Relaxed point defects in CaSnTi2O6 (Pmc21)

Each is one defect in a periodic cell, named by the atoms that it adds and removes. Nearby atoms may have rearranged, and its site needn't be the most stable one. Unless it was free, the lattice is the bulk crystal's, which may come from another functional.

O in place of one Sn atom (Ca8O49Sn7Ti16, charge -4), loosely relaxed in r2SCAN:
80
Lattice="-7.7036 5.5159 -5.6221 -7.7036 5.5159 5.6221 7.7036 5.5159 -5.6221" pbc="T T T"
O -2.03 11.217 -9.626
Ti -1.867 9.63 -8.611
Ti 1.891 9.628 -8.595
O -3.836 9.624 -8.31
O 0.012 10.022 -8.327
O -1.572 8.156 -7.168
O 1.622 8.199 -7.138
O -5.682 10.842 -6.8
O -1.986 10.854 -6.803
Sn -3.837 9.885 -6.012
Ti 5.799 6.821 -5.87
Ca 0.07 9.717 -5.895
Ti 1.934 6.854 -5.844
Ti -1.862 6.99 -5.76
Ti -5.807 6.936 -5.742
Ti -5.822 12.367 -5.706
O -7.689 6.536 -5.523
O 0.021 6.6 -5.545
O -7.72 12.077 -5.537
O -3.821 7.04 -5.434
O 3.867 7.083 -5.447
O -3.842 12.342 -5.426
O -9.269 13.972 -4.371
O -9.247 8.429 -4.299
O 1.584 8.422 -4.317
O -1.539 8.454 -4.343
O -6.13 13.983 -4.338
O -6.079 8.379 -4.228
O -5.66 5.717 -3.964
O -1.902 5.657 -4.001
O 2.039 5.723 -3.998
O -5.782 11.295 -3.992
O -1.852 11.274 -3.967
O -9.698 11.242 -3.942
Sn 3.876 6.756 -3.29
Sn -3.84 6.719 -3.18
Ca -7.751 6.841 -3.174
Sn -3.913 12.03 -3.183
Ca 0.029 6.914 -3.112
O -3.783 9.846 -3.104
Ca -7.678 12.385 -3.094
Ti 1.899 4.136 -2.996
Ti -9.49 9.645 -2.959
Ti 1.851 9.613 -2.961
Ti -1.847 4.105 -2.948
Ti -1.91 9.671 -2.941
O 0.051 4.489 -2.687
Ti -5.764 9.419 -2.653
O -7.738 10.103 -2.677
O -3.825 4.112 -2.643
O -11.556 9.663 -2.648
O 0.041 10.009 -2.647
O -1.558 8.128 -1.566
O -4.665 8.238 -1.552
O -1.538 2.617 -1.521
O 1.614 2.626 -1.506
O 1.64 8.135 -1.477
O -6.881 8.186 -1.542
O -9.505 8.198 -1.441
O -5.629 5.509 -1.219
O -1.979 10.85 -1.227
O -5.716 10.884 -1.227
O -1.988 5.337 -1.15
O -13.33 10.867 -1.097
O -9.774 10.907 -1.12
Sn -11.514 9.731 -0.474
Sn -3.872 4.48 -0.377
Ti -5.747 7.219 -0.362
Ca 0.021 9.663 -0.306
Ca 0.024 4.122 -0.234
Ti -1.865 6.972 -0.172
Ca -7.848 9.774 -0.199
Ti -9.492 6.896 -0.112
O -7.677 6.555 0.103
O -3.777 6.844 0.259
O -6.069 8.473 1.222
O -9.248 8.432 1.309
O -5.689 5.69 1.698
Sn -3.864 6.633 2.42
Ca -7.635 6.875 2.492

O in place of one Sn atom (Ca8O49Sn7Ti16, charge +3, atomic moments summing to 0.8 μB), loosely relaxed in r2SCAN:
80
Lattice="-7.7036 5.5159 -5.6221 -7.7036 5.5159 5.6221 7.7036 5.5159 -5.6221" pbc="T T T"
O -2.144 11.244 -9.374
Ti 1.827 9.65 -8.637
Ti -1.897 9.54 -8.542
O -0.004 10.04 -8.304
O -3.834 9.371 -8.018
O -1.477 8.08 -7.139
O 1.618 8.133 -7.085
O -5.5 10.623 -6.425
O -2.194 10.631 -6.362
Ca 0.045 9.618 -5.865
Ti -5.902 6.831 -5.829
Ti -1.736 6.843 -5.788
Ti 5.814 6.779 -5.793
Ti 2.009 6.945 -5.774
Sn -3.845 9.542 -5.848
Ti -5.9 12.387 -5.717
O -3.869 7.472 -5.56
O 0.059 6.419 -5.472
O -7.696 6.411 -5.444
O -3.862 12.637 -5.337
O 3.931 7.297 -5.187
O -6.214 8.433 -4.402
O -6.214 13.973 -4.381
O -9.207 8.398 -4.301
O -1.548 8.441 -4.331
O 1.581 8.36 -4.345
O -9.341 13.929 -4.308
O -5.465 5.661 -4.052
O -9.798 11.143 -4.055
O -2.198 5.655 -4.039
O 2.212 5.721 -3.795
O -5.711 11.462 -3.814
O -3.883 9.651 -3.7
O -2.095 11.515 -3.679
Sn -3.813 6.935 -3.282
Sn -3.925 12.36 -3.281
Sn 3.885 6.862 -3.177
Ca -7.729 6.893 -3.078
Ca 0.027 6.906 -3.092
Ca -7.753 12.386 -3.091
Ti -1.811 4.105 -2.992
Ti -9.551 9.61 -3.015
Ti -5.859 9.577 -3.05
Ti 1.877 9.614 -3.013
Ti 1.933 4.043 -2.937
Ti -1.866 9.659 -2.923
O -3.861 3.371 -2.78
O -0.01 10.003 -2.797
O 0.025 4.516 -2.698
O -11.553 9.183 -2.699
O -7.694 10.001 -2.721
O -6.075 8.157 -1.614
O -1.624 8.15 -1.589
O 1.498 2.542 -1.545
O -1.618 2.555 -1.495
O -9.346 8.005 -1.51
O 1.617 8.011 -1.539
O -4.421 11.405 -1.397
O -5.521 5.376 -1.31
O -2.172 5.352 -1.309
O -5.767 10.864 -1.328
O -13.313 10.817 -1.246
O -9.789 10.841 -1.204
O -1.981 10.797 -1.151
Sn -3.818 4.185 -0.366
Sn -11.54 9.641 -0.407
Ca -0.065 4.075 -0.291
Ti -5.74 6.923 -0.257
Ca -7.678 9.557 -0.287
Ca -0.05 9.58 -0.313
Ti -1.952 6.924 -0.245
Ti -9.527 6.889 -0.06
O -0.054 6.491 0.028
O -7.662 6.502 0.069
O -3.85 7.073 0.153
O -9.188 8.462 1.234
O -6.052 8.43 1.299
O -5.59 5.607 1.562
Sn -3.84 6.783 2.37
Ca -7.667 6.892 2.535

O in place of one Sn atom (Ca8O49Sn7Ti16, charge +1, atomic moments summing to 0.9 μB), loosely relaxed in r2SCAN:
80
Lattice="-7.7036 5.5159 -5.6221 -7.7036 5.5159 5.6221 7.7036 5.5159 -5.6221" pbc="T T T"
O -2.063 11.149 -9.513
Ti -1.867 9.545 -8.574
O 0.024 10.031 -8.285
O -3.837 9.406 -8.061
O -1.457 8.08 -7.147
O 1.701 8.068 -7.08
O -5.51 10.638 -6.444
O -2.175 10.632 -6.437
Sn -3.844 9.578 -5.886
Ca 0.088 9.617 -5.889
Ti 2.03 6.843 -5.756
Ti 5.771 6.781 -5.819
Ti -5.926 6.867 -5.822
Ti -1.725 6.877 -5.77
Ti -5.864 12.409 -5.694
O -3.867 7.511 -5.563
O -7.72 12.025 -5.579
O -7.716 6.435 -5.481
O 0.038 6.465 -5.436
O 3.938 7.238 -5.266
O -3.848 12.555 -5.302
O -6.232 8.453 -4.407
O -6.162 13.977 -4.353
O -9.247 8.382 -4.31
O 1.617 8.351 -4.317
O -1.511 8.455 -4.348
O -9.287 13.904 -4.322
O -5.502 5.728 -4.027
O -2.184 5.714 -4.02
O -9.763 11.176 -4.039
O 2.151 5.629 -3.943
O -5.754 11.402 -3.801
O -1.955 11.405 -3.804
O -3.871 9.684 -3.724
Sn -3.817 6.963 -3.281
Sn -3.864 12.22 -3.202
Sn 3.897 6.73 -3.138
Ca -7.732 6.892 -3.1
Ca 0.034 6.915 -3.078
Ca -7.741 12.382 -3.082
Ti 1.899 4.043 -2.985
Ti -1.868 4.13 -2.981
Ti -5.808 4.159 -3.004
Ti -9.58 9.603 -3.028
Ti -5.882 9.605 -3.046
Ti 1.914 9.607 -3.012
Ti -1.815 9.675 -2.951
O -3.84 3.75 -2.69
O 0.023 4.536 -2.699
O -11.554 9.48 -2.659
O -7.739 9.966 -2.749
O 0.032 9.985 -2.728
O 1.487 2.554 -1.557
O -6.076 8.127 -1.629
O -1.598 8.14 -1.579
O -1.623 2.58 -1.506
O -9.344 8.048 -1.493
O 1.629 8.048 -1.5
O -5.568 5.358 -1.255
O -2.108 5.362 -1.258
O -5.989 10.775 -1.271
O -13.322 10.845 -1.185
O -2.034 10.817 -1.226
O -9.762 10.856 -1.159
O -4.571 11.038 -1.21
Sn -3.827 4.165 -0.43
Sn -11.53 9.686 -0.435
Ca -0.076 4.103 -0.303
Ca -7.748 9.55 -0.273
Ca -0.043 9.596 -0.3
Ti -5.755 6.94 -0.244
Ti -1.93 6.937 -0.22
Ti -9.548 6.881 -0.07
O -7.675 6.522 0.036
O -3.849 7.067 0.157
O -6.105 8.397 1.275
O -9.236 8.456 1.264
O -5.643 5.641 1.583
Sn -3.842 6.718 2.372
Ca -7.656 6.886 2.519

Ca in place of one O atom (Ca9O47Sn8Ti16, charge +2), loosely relaxed in r2SCAN:
80
Lattice="-7.7036 5.5159 -5.6221 -7.7036 5.5159 5.6221 7.7036 5.5159 -5.6221" pbc="T T T"
O -2.016 11.196 -9.6
Ti 1.924 9.595 -8.677
Ti -1.742 9.615 -8.506
O 0.068 10.04 -8.355
O -3.854 9.506 -8.283
O -1.511 8.113 -7.197
O 1.599 8.123 -7.213
O -5.724 10.798 -6.799
O -1.981 10.799 -6.8
Ca 0.075 9.65 -5.957
Sn -3.852 9.862 -6.024
Ti 1.866 6.866 -5.894
Ti -5.864 6.889 -5.845
Ti -1.839 6.888 -5.844
Ti -5.827 12.412 -5.816
O -7.717 6.466 -5.595
O 0.013 6.463 -5.593
O -3.854 7.047 -5.541
O -3.853 12.34 -5.521
O 3.85 6.997 -5.381
Sn 3.854 4.863 -4.733
O -9.283 8.439 -4.369
O -6.228 8.415 -4.424
O -1.475 8.414 -4.424
O 1.583 8.439 -4.366
O -6.138 13.952 -4.417
O -9.291 13.95 -4.317
O -5.62 5.698 -4.06
O -2.086 5.698 -4.06
O -9.771 11.234 -4.061
O -5.811 11.233 -4.071
O -1.896 11.23 -4.072
O 2.019 5.686 -3.973
Sn -3.853 6.746 -3.43
Ca -7.724 6.888 -3.158
Ca 0.017 6.887 -3.158
Ca -7.718 12.45 -3.156
Ti -1.923 4.079 -3.053
Ti -6.024 9.683 -3.121
Ti -1.684 9.68 -3.122
Sn -3.851 11.967 -3.125
Ti -9.578 9.68 -3.048
Ti 1.871 9.686 -3.047
Ti 1.742 4.096 -2.885
Sn 3.83 7.23 -2.912
O -3.853 4.019 -2.704
O -0.069 4.524 -2.734
O -11.557 9.408 -2.731
O -7.779 10.07 -2.648
O 0.072 10.068 -2.646
O -1.602 2.608 -1.591
O 1.509 2.598 -1.576
O -9.375 8.092 -1.604
O -6.039 8.145 -1.595
O -1.669 8.146 -1.594
O 1.679 8.085 -1.61
Ca -3.854 8.881 -1.355
O -5.574 10.84 -1.269
O -2.133 10.842 -1.266
O -5.623 5.334 -1.21
O -2.083 5.335 -1.211
O -13.283 10.861 -1.243
O -9.83 10.862 -1.244
Sn -3.853 4.227 -0.472
Sn -11.556 9.823 -0.423
Ti -1.866 1.351 -0.27
Ca -0.077 4.135 -0.336
Ca -7.661 9.604 -0.304
Ca -0.049 9.607 -0.303
Ti -9.582 6.898 -0.197
Ti -5.856 6.868 -0.203
Ti -1.85 6.868 -0.202
O -7.687 6.583 0.009
O -0.018 6.585 0.007
O -3.853 7.131 0.096
O -9.272 8.435 1.207
O -6.12 8.436 1.304
O -5.639 5.721 1.562
Sn -3.85 6.914 2.328
Ca -7.693 6.933 2.466

Ca in place of one O atom (Ca9O47Sn8Ti16, charge +4), loosely relaxed in r2SCAN:
80
Lattice="-7.7036 5.5159 -5.6221 -7.7036 5.5159 5.6221 7.7036 5.5159 -5.6221" pbc="T T T"
O -1.99 11.182 -9.721
Ti 1.855 9.531 -8.605
Ti -1.839 9.648 -8.64
O 0.034 9.946 -8.418
O 1.584 8.15 -7.143
O -1.617 8.2 -7.146
O -5.78 10.963 -6.96
O -1.923 10.965 -6.961
Sn -3.851 10.233 -6.396
Ca -0.027 9.64 -5.915
Ti -5.913 12.515 -5.873
Ti 1.794 6.887 -5.817
Ti -5.762 6.971 -5.791
Ti -1.94 6.971 -5.791
O -7.669 6.554 -5.584
O -0.034 6.554 -5.583
O -3.852 12.381 -5.572
O 3.851 6.826 -5.518
O -3.851 7.13 -5.439
O -7.696 11.989 -5.441
O -9.304 13.92 -4.351
O -9.332 8.395 -4.333
O 1.629 8.396 -4.335
O -6.085 13.782 -4.319
O -6.163 8.357 -4.238
O -1.54 8.357 -4.237
O 1.991 5.668 -4.096
O -5.624 5.561 -4.044
O -2.079 5.561 -4.044
Ca -3.851 8.872 -4.031
O -5.297 10.807 -3.855
O -2.402 10.809 -3.858
Sn 3.852 6.789 -3.323
Sn -3.85 12.279 -3.3
Ca -7.692 6.807 -3.124
Ca -0.01 6.808 -3.124
Ca -7.819 12.525 -3.061
Ti -1.853 4.016 -2.982
Ti 1.841 4.132 -3.018
Ti -9.7 9.64 -3.028
Sn -3.85 6.248 -2.905
O 3.852 4.188 -2.841
O -0.034 4.431 -2.795
Ti -6.229 9.623 -2.773
Ti -1.474 9.624 -2.774
O -7.873 10.23 -2.727
O 0.171 10.228 -2.726
O -3.852 4.095 -2.627
O -11.554 9.407 -2.635
O -1.584 2.635 -1.519
O 1.618 2.683 -1.525
O -6.22 8.149 -1.502
O -9.202 8.221 -1.523
O -1.483 8.151 -1.501
O 1.5 8.219 -1.525
O -5.596 5.378 -1.224
O -2.108 5.379 -1.225
O -5.692 10.791 -1.209
O -2.013 10.793 -1.211
O -13.232 10.928 -1.207
O -9.878 10.929 -1.208
Sn -3.851 4.185 -0.36
Sn -11.555 9.831 -0.36
Ca 0.028 4.124 -0.293
Ti -1.792 1.372 -0.194
Ti -9.492 6.999 -0.25
Sn -3.85 9.983 -0.153
Ti -5.809 6.914 -0.148
Ti -1.893 6.914 -0.148
Ca -7.812 9.722 -0.137
Ca 0.108 9.721 -0.138
O -3.852 7.144 0.104
O -7.711 6.472 0.182
O -9.321 8.266 1.305
O -6.103 8.405 1.271
O -5.507 5.674 1.564
O -2.195 5.674 1.563
Sn -3.851 6.881 2.387
Ti -5.706 4.123 2.593
Ca -7.586 7.009 2.562

Ca in place of one O atom (Ca9O47Sn8Ti16, charge +3, atomic moments summing to 0.6 μB), loosely relaxed in r2SCAN:
80
Lattice="-7.7036 5.5159 -5.6221 -7.7036 5.5159 5.6221 7.7036 5.5159 -5.6221" pbc="T T T"
O -2.029 11.188 -9.601
Ti 1.917 9.618 -8.666
Ti -1.742 9.609 -8.505
O -3.853 9.49 -8.265
O 0.065 10.045 -8.348
O -1.503 8.118 -7.191
O 1.622 8.11 -7.214
O -5.697 10.798 -6.79
O -2.007 10.799 -6.793
Ca 0.084 9.635 -5.951
Sn -3.852 9.819 -6.014
Ti 1.884 6.84 -5.91
Ti 5.819 6.84 -5.907
Ti -5.875 6.883 -5.851
Ti -1.829 6.883 -5.852
Ti -5.839 12.404 -5.822
O 0.028 6.451 -5.606
O -3.853 7.065 -5.562
O -7.717 12.075 -5.582
O -3.853 12.433 -5.51
O 3.85 6.975 -5.404
Sn 3.853 4.833 -4.733
O -9.299 8.434 -4.367
O -6.24 8.426 -4.409
O -1.463 8.424 -4.412
O 1.599 8.433 -4.365
O -6.12 13.945 -4.396
O -9.287 13.943 -4.31
O -5.608 5.705 -4.064
O -2.097 5.705 -4.064
O -9.794 11.222 -4.074
O 2.032 5.679 -3.971
O -5.717 11.221 -4.036
O -1.989 11.221 -4.039
Sn -3.851 6.769 -3.458
Ca -7.738 6.889 -3.168
Ca 0.029 6.889 -3.168
Sn -3.85 12.235 -3.225
Ca -7.71 12.459 -3.153
Ti -9.609 9.674 -3.061
Ti -6.069 9.685 -3.085
Ti -1.643 9.683 -3.09
Ti -1.917 4.103 -3.042
Ti 1.742 4.089 -2.882
Sn 3.822 7.2 -2.902
O -3.853 3.987 -2.712
O -0.066 4.53 -2.726
O -11.558 9.392 -2.723
O -7.79 10.091 -2.673
O 0.082 10.089 -2.671
O -1.624 2.595 -1.592
O 1.502 2.602 -1.568
O -9.354 8.09 -1.599
O -1.649 8.149 -1.587
O 1.658 8.082 -1.605
O -6.056 8.15 -1.588
Ca -3.852 8.884 -1.368
O -5.535 10.813 -1.299
O -2.169 10.815 -1.296
O -5.612 5.338 -1.219
O -2.094 5.338 -1.22
O -13.289 10.862 -1.249
O -9.824 10.862 -1.249
Sn -3.852 4.215 -0.463
Sn -11.556 9.829 -0.41
Ca -0.086 4.119 -0.329
Ca -7.683 9.591 -0.294
Ca -0.028 9.594 -0.295
Ti -9.571 6.892 -0.205
Ti -5.853 6.863 -0.199
Ti -1.853 6.863 -0.198
O -0.027 0.938 0.016
O -7.692 6.56 0.04
O -3.853 7.146 0.084
O -9.29 8.428 1.229
O -6.125 8.432 1.311
O -5.617 5.711 1.548
Sn -3.849 6.922 2.331
Ca -7.702 6.942 2.469
Ti -5.805 4.168 2.562

Ca in place of one O atom (Ca9O47Sn8Ti16, charge +5, atomic moments summing to 0.8 μB), loosely relaxed in r2SCAN:
80
Lattice="-7.7036 5.5159 -5.6221 -7.7036 5.5159 5.6221 7.7036 5.5159 -5.6221" pbc="T T T"
O -2.027 11.155 -9.715
Ti -1.837 9.628 -8.627
Ti 1.853 9.558 -8.594
O 0.028 9.962 -8.405
O -3.852 9.647 -8.349
O -1.604 8.18 -7.141
O 1.589 8.166 -7.134
O -5.789 10.93 -6.897
O -1.913 10.932 -6.899
Sn -3.851 10.48 -6.451
Ca -0.027 9.631 -5.894
Ti -5.774 6.948 -5.799
Ti -1.928 6.948 -5.799
Ti 1.802 6.898 -5.822
Ti -5.976 12.547 -5.823
O -7.686 6.541 -5.588
O -0.017 6.541 -5.587
O -3.852 12.411 -5.582
O 3.852 6.865 -5.515
O -3.851 7.156 -5.518
O -7.717 11.985 -5.432
O -9.345 8.37 -4.319
O 1.643 8.372 -4.32
O -6.099 13.788 -4.307
O -9.308 13.907 -4.336
O -6.149 8.341 -4.25
O -1.554 8.342 -4.249
O -5.617 5.564 -4.057
O -2.086 5.564 -4.057
O 2.028 5.64 -4.091
Ca -3.851 8.867 -4.146
O -5.266 10.785 -3.912
O -2.433 10.788 -3.915
Sn 3.852 6.85 -3.358
Sn -3.85 12.26 -3.266
Ca -7.694 6.813 -3.129
Ca -0.008 6.814 -3.13
Ti -1.85 4.043 -2.971
Ti 1.839 4.112 -3.006
Ti -9.69 9.643 -3.023
Ca -7.823 12.515 -3.039
Sn -3.851 6.266 -2.899
O -0.026 4.447 -2.781
Ti -6.194 9.615 -2.784
Ti -1.508 9.616 -2.784
O -7.845 10.209 -2.754
O 0.143 10.207 -2.752
O -3.852 4.094 -2.642
O -11.555 9.37 -2.637
O -1.589 2.651 -1.511
O 1.605 2.663 -1.519
O -9.173 8.205 -1.511
O -6.208 8.161 -1.497
O -1.497 8.163 -1.496
O 1.47 8.203 -1.513
O -5.576 5.401 -1.245
O -2.127 5.402 -1.245
O -5.654 10.81 -1.243
O -2.05 10.812 -1.245
O -13.244 10.901 -1.22
O -9.866 10.901 -1.22
Sn -3.851 4.181 -0.365
Sn -11.555 9.807 -0.373
Ca 0.029 4.115 -0.272
Ti -1.8 1.382 -0.199
Ti -9.429 7.031 -0.2
Ti -5.786 6.924 -0.149
Ti -1.916 6.924 -0.148
Ca -7.778 9.724 -0.142
Ca 0.075 9.723 -0.143
Sn -3.85 9.996 -0.136
O -3.852 7.151 0.103
O -7.689 6.469 0.19
O -9.307 8.272 1.317
O -6.099 8.392 1.285
O -5.503 5.658 1.56
O -2.199 5.658 1.56
Sn -3.851 6.868 2.412
Ti -5.715 4.127 2.598
Ca -7.582 6.998 2.584

Ca in place of one Ti atom (Ca9O48Sn8Ti15, charge -2), loosely relaxed in r2SCAN:
80
Lattice="-7.7036 5.5159 -5.6221 -7.7036 5.5159 5.6221 7.7036 5.5159 -5.6221" pbc="T T T"
O -2.035 11.212 -9.596
Ti -1.862 9.632 -8.605
Ti 1.848 9.652 -8.609
O -0.014 10.033 -8.305
O -3.856 9.559 -8.241
O -1.584 8.123 -7.16
O 1.586 8.095 -7.176
O -5.668 10.825 -6.776
O -2.048 10.822 -6.781
Sn -3.846 9.808 -6.049
Ca 0.006 9.613 -5.913
Ti -1.872 6.91 -5.795
Ti 1.873 6.913 -5.771
Ti -5.863 6.974 -5.816
Ti -5.835 12.392 -5.76
O -7.728 6.426 -5.596
O -0.008 6.51 -5.525
O -3.858 7.031 -5.458
O -7.725 12.02 -5.535
O -3.808 12.554 -5.508
O 3.863 7.022 -5.432
O -6.305 8.293 -4.62
O -9.261 8.411 -4.358
O -1.547 8.426 -4.364
O -6.172 14.046 -4.388
O 1.577 8.426 -4.345
O -9.28 13.939 -4.341
O -5.658 11.512 -4.052
O -5.671 5.711 -3.964
O -2.057 5.713 -3.981
O -9.824 11.203 -4.045
O -2.057 11.227 -3.984
O 2.038 5.735 -3.929
Sn -3.858 6.742 -3.257
Sn -3.846 12.335 -3.271
Sn 3.859 6.777 -3.239
Ca -7.704 6.895 -3.172
Ca 0.019 6.913 -3.109
Ca -7.703 12.435 -3.137
Ti -1.857 4.123 -2.995
Ti 1.86 4.112 -3
Ca -5.74 9.586 -2.982
Ti -1.832 9.645 -2.991
Ti -9.551 9.651 -2.989
Ti 1.876 9.62 -2.937
O -3.852 4.039 -2.667
O -0.004 4.533 -2.72
O 0.03 10.054 -2.698
O -7.858 10.157 -2.654
O -11.567 9.508 -2.639
O -3.612 9.463 -2.525
O 1.558 2.575 -1.651
O 1.578 8.113 -1.555
O -1.567 2.626 -1.543
O -6.286 7.957 -1.492
O -9.262 8.095 -1.535
O -1.501 8.094 -1.538
O -2.061 5.334 -1.202
O -13.345 10.797 -1.182
O -9.824 10.868 -1.158
O -2.032 10.87 -1.156
O -5.668 5.265 -1.142
O -5.611 10.837 -1.03
Sn -3.853 4.264 -0.435
Sn -11.6 9.792 -0.432
Sn -3.786 9.808 -0.392
Ca -0.013 4.129 -0.331
Ca -7.697 9.65 -0.339
Ca 0.026 9.628 -0.332
Ti -1.838 1.405 -0.174
Ti -9.545 6.901 -0.174
Ti -5.865 6.862 -0.157
Ti -1.865 6.903 -0.194
O -3.871 7.017 0.122
O -7.719 6.437 0.181
O -6.135 8.449 1.245
O -9.256 8.432 1.272
O -5.629 5.695 1.663
Sn -3.859 6.745 2.361
Ca -7.699 6.881 2.518

Ti in place of one O atom (Ca8O47Sn8Ti17, charge +2), loosely relaxed in r2SCAN:
80
Lattice="-7.7036 5.5159 -5.6221 -7.7036 5.5159 5.6221 7.7036 5.5159 -5.6221" pbc="T T T"
O -2.112 11.217 -9.661
Ti -1.927 9.645 -8.522
O -0.024 9.962 -8.516
O -1.565 8.111 -7.235
O 1.538 8.155 -7.16
O -5.686 10.822 -6.851
O -2.018 10.824 -6.854
Ca -0.022 9.609 -5.887
Ti -5.854 12.465 -5.907
Ti -5.862 6.939 -5.827
Ti -1.844 6.939 -5.826
Ti 1.871 6.907 -5.836
O 3.85 6.966 -5.843
O -7.699 6.493 -5.582
O -0.007 6.492 -5.582
O -3.854 12.412 -5.613
O -3.853 6.842 -5.511
Sn -3.853 10.017 -5.476
O -7.619 11.993 -5.385
O -9.357 8.398 -4.382
O -6.137 8.351 -4.412
O -1.568 8.351 -4.411
O 1.649 8.399 -4.381
O -5.878 13.795 -4.288
O -5.658 5.724 -3.969
O -2.049 5.724 -3.97
O 2.109 5.702 -4.038
O -9.773 11.222 -4.022
O -5.169 10.882 -3.794
O -2.527 10.887 -3.8
Sn -3.853 13.119 -3.584
Sn -3.853 6.842 -3.312
Sn 3.852 6.792 -3.305
Ca -7.772 6.852 -3.212
Ca 0.066 6.853 -3.211
O 3.85 3.901 -3.05
Ti -9.58 9.643 -3.01
Ti 1.874 9.643 -3.009
Ca -7.655 12.432 -3.034
Ti 1.925 4.129 -2.899
Ti -5.895 4.233 -2.889
Ti -1.81 4.233 -2.89
O 0.022 4.448 -2.893
Ti -5.957 9.445 -2.891
Ti -1.75 9.447 -2.893
O -7.723 10.052 -2.824
O 0.018 10.052 -2.819
O -11.557 9.604 -2.667
O -3.853 4.048 -2.649
Ti -3.853 11.056 -1.979
O 1.56 2.595 -1.615
O -6.241 8.008 -1.553
O -1.467 8.009 -1.553
O -9.212 8.12 -1.59
O 1.506 8.12 -1.591
O -1.54 2.641 -1.538
O -5.699 10.804 -1.28
O -2.007 10.806 -1.281
O -5.732 5.273 -1.174
O -1.975 5.274 -1.174
O -13.39 10.815 -1.206
O -9.723 10.816 -1.207
Sn -3.852 4.22 -0.393
Sn -11.557 9.959 -0.424
Ca 0.019 4.094 -0.265
Ti -9.555 6.948 -0.284
Ca -7.701 9.676 -0.267
Ca -0.006 9.677 -0.268
Ti -1.873 1.393 -0.213
Ti -5.924 6.865 -0.113
Ti -1.782 6.866 -0.114
O -3.853 7.071 0.108
O -7.79 6.477 0.238
Sn -3.854 9.221 0.252
O -6.005 8.461 1.142
O -1.7 8.459 1.144
O -9.53 8.282 1.334
O -5.637 5.706 1.599
Sn -3.853 6.654 2.498
Ca -7.759 6.914 2.589

Ti in place of one O atom (Ca8O47Sn8Ti17, charge +4), loosely relaxed in r2SCAN:
80
Lattice="-7.7036 5.5159 -5.6221 -7.7036 5.5159 5.6221 7.7036 5.5159 -5.6221" pbc="T T T"
O -2.048 11.248 -9.678
O 0.094 10.098 -8.688
Ti -1.801 9.632 -8.627
Ti 1.818 9.358 -8.431
O -3.842 9.706 -8.381
O 1.483 8.059 -7.199
O -1.516 8.19 -7.203
O -5.724 10.848 -6.905
O -1.953 10.872 -6.902
Sn -3.829 9.969 -6.107
Ti -1.839 6.925 -5.894
Ti -5.828 7.021 -5.947
Ca -0.023 9.706 -5.858
Ti -5.871 12.461 -5.865
Ti 1.83 6.815 -5.757
Ti 5.956 6.726 -5.742
O -3.894 6.917 -5.573
O -7.694 12.044 -5.569
O -3.876 12.375 -5.568
O -0.028 6.584 -5.546
O 3.836 7.028 -5.501
O -7.621 6.553 -5.414
O 1.645 8.45 -4.436
O -9.331 13.914 -4.373
O -6.059 13.874 -4.387
O -1.853 8.346 -4.299
O -5.876 8.183 -4.234
O -2.001 5.703 -4.136
O 1.997 5.733 -4.072
O -5.65 11.132 -4.032
O -2.103 11.206 -4.005
Sn -3.71 7.45 -3.558
Sn -3.87 12.319 -3.353
Ca -7.738 12.341 -3.198
Ti -1.915 4.232 -3.082
Sn 3.853 6.593 -3.142
Ca -0.031 6.887 -3.092
Ti 1.896 9.629 -3.056
Ti 1.851 4.15 -3.019
Ca -7.771 6.951 -2.976
Ti -5.872 9.65 -2.962
O -4.005 4.284 -2.914
O -0.036 4.433 -2.853
Ti -9.609 9.7 -2.932
Ti -1.799 9.732 -2.928
O -7.728 9.955 -2.857
O 0.009 10.024 -2.879
O -3.861 9.423 -2.651
O -11.583 9.61 -2.702
O 1.495 2.654 -1.619
O -9.317 8.195 -1.556
O -1.555 8.175 -1.56
O 1.568 8.165 -1.592
Ti -3.975 5.661 -1.519
O -6.189 8.194 -1.508
O -1.784 2.66 -1.37
O -5.849 5.331 -1.322
O -2.013 5.381 -1.347
O -9.727 10.888 -1.287
O -5.687 10.824 -1.22
O -1.977 10.801 -1.221
O -13.425 10.866 -1.146
Ca -0.034 4.211 -0.399
Sn -3.902 9.674 -0.412
Sn -11.593 9.838 -0.428
Ti -9.578 6.97 -0.195
Ti -5.919 6.971 -0.153
Ti -1.847 6.976 -0.197
Ca 0.063 9.602 -0.233
Ca -7.75 9.651 -0.242
O -3.881 7.028 -0.066
Sn -3.427 3.519 0.02
O -7.775 6.559 0.113
O -1.787 2.94 1.236
O -6.075 8.434 1.24
O -9.42 8.381 1.265
O -2.113 5.68 1.534
O -5.64 5.723 1.573
Sn -3.872 6.77 2.309
Ca -7.747 6.97 2.443
